Relaxed structures from a DFT study of a free-standing (100) film of 6 cation layers cut from polar orthorhombic (Pca21) Hf0.5Zr0.5O2; polar axis c, Hf and Zr in alternate planes, with 2 HF taken up on each face per 26 Å² cell

They can include metastable forms, forms that only their symmetry keeps from distorting, and reference structures, such as a clean host or a free molecule. Many lattices were held, and may come from another functional. Learned potentials proposed many of the starting structures, and made any amorphous part.

A film (4 F, 4 H, 6 Hf, 24 O and 6 Zr atoms), relaxed in r2SCAN+rVV10:
44
Lattice="5.0387 0 0 0 5.0614 0 0 0 31" pbc="T T F"
H 2.23 1.787 6.984
F 0.337 3.466 7.002
H 3.701 4.281 7.289
O 2.569 2.26 7.751
O 3.041 4.803 7.777
F 0.44 0.596 8.352
Zr 1.369 3.693 8.677
Hf 3.656 1.159 9.178
O 4.702 2.983 9.589
O 2.253 4.968 10.206
O 2.35 2.418 10.334
O 4.667 0.464 10.875
Zr 3.705 3.681 11.389
Hf 1.357 1.144 11.739
O 0.374 2.976 12.235
O 2.725 4.945 12.807
O 2.72 2.396 12.962
O 0.355 0.454 13.48
Zr 1.345 3.666 14.019
Hf 3.687 1.131 14.356
O 4.665 2.966 14.861
O 2.323 4.936 15.426
O 2.319 2.387 15.586
O 4.692 0.445 16.103
Zr 3.699 3.656 16.643
Hf 1.359 1.123 16.98
O 0.381 2.957 17.486
O 2.717 4.926 18.05
O 2.73 2.378 18.203
O 0.347 0.435 18.727
Zr 1.344 3.651 19.26
Hf 3.693 1.12 19.609
O 4.647 2.944 20.102
O 2.354 4.934 20.677
O 2.251 2.388 20.795
O 4.724 0.416 21.373
Zr 3.661 3.647 21.828
Hf 1.379 1.12 22.305
F 0.461 3.034 22.638
O 3.024 2.207 23.228
O 2.521 4.738 23.243
H 3.696 1.677 23.696
F 0.306 0.86 23.951
H 2.173 4.283 24.016

A film (4 F, 4 H, 6 Hf, 24 O and 6 Zr atoms), relaxed in r2SCAN+rVV10:
44
Lattice="5.0387 0 0 0 5.0614 0 0 0 31" pbc="T T F"
F 0.368 3.379 6.997
H 3.648 4.273 7.261
H 0.602 0.828 7.356
F 2.649 2.305 7.765
O 3.004 4.801 7.757
O 0.488 0.636 8.298
Zr 1.354 3.676 8.685
Hf 3.657 1.134 9.165
O 4.671 3.009 9.59
O 2.258 4.936 10.214
O 2.327 2.39 10.318
O 4.668 0.464 10.837
Zr 3.69 3.66 11.376
Hf 1.353 1.127 11.73
O 0.37 2.966 12.225
O 2.724 4.932 12.801
O 2.715 2.381 12.947
O 0.346 0.439 13.463
Zr 1.337 3.651 14.006
Hf 3.679 1.115 14.346
O 4.658 2.95 14.85
O 2.315 4.92 15.416
O 2.312 2.371 15.573
O 4.686 0.427 16.09
Zr 3.692 3.639 16.631
Hf 1.352 1.106 16.968
O 0.374 2.939 17.475
O 2.71 4.91 18.038
O 2.724 2.361 18.191
O 0.34 0.417 18.715
Zr 1.338 3.633 19.248
Hf 3.687 1.102 19.597
O 4.641 2.925 20.09
O 2.349 4.916 20.665
O 2.245 2.37 20.783
O 4.72 0.397 21.36
Zr 3.656 3.629 21.817
Hf 1.374 1.102 22.293
F 0.456 3.014 22.627
O 3.021 2.186 23.214
O 2.516 4.718 23.231
H 3.692 1.657 23.683
F 0.303 0.839 23.94
H 2.165 4.264 24.003

A film (4 F, 4 H, 6 Hf, 24 O and 6 Zr atoms), relaxed in r2SCAN+rVV10:
44
Lattice="5.0387 0 0 0 5.0614 0 0 0 31" pbc="T T F"
F 0.339 3.349 6.997
H 3.414 2.946 7.2
H 0.508 0.781 7.321
O 2.785 2.43 7.733
F 2.93 4.909 7.752
O 0.452 0.634 8.276
Zr 1.337 3.672 8.674
Hf 3.644 1.168 9.168
O 4.706 3.011 9.622
O 2.277 4.936 10.194
O 2.333 2.395 10.326
O 4.681 0.478 10.842
Zr 3.7 3.678 11.383
Hf 1.357 1.137 11.731
O 0.377 2.975 12.236
O 2.729 4.948 12.799
O 2.724 2.397 12.951
O 0.352 0.451 13.468
Zr 1.345 3.664 14.01
Hf 3.688 1.133 14.348
O 4.666 2.966 14.854
O 2.324 4.938 15.417
O 2.319 2.389 15.575
O 4.693 0.446 16.093
Zr 3.699 3.658 16.633
Hf 1.359 1.125 16.97
O 0.382 2.959 17.476
O 2.717 4.929 18.039
O 2.731 2.381 18.191
O 0.347 0.438 18.716
Zr 1.344 3.654 19.248
Hf 3.693 1.123 19.597
O 4.646 2.947 20.09
O 2.354 4.937 20.665
O 2.251 2.392 20.782
O 4.725 0.419 21.36
Zr 3.661 3.651 21.816
Hf 1.379 1.124 22.292
F 0.461 3.037 22.625
O 3.025 2.21 23.214
O 2.521 4.741 23.23
H 3.697 1.68 23.682
F 0.305 0.862 23.937
H 2.173 4.286 24.003
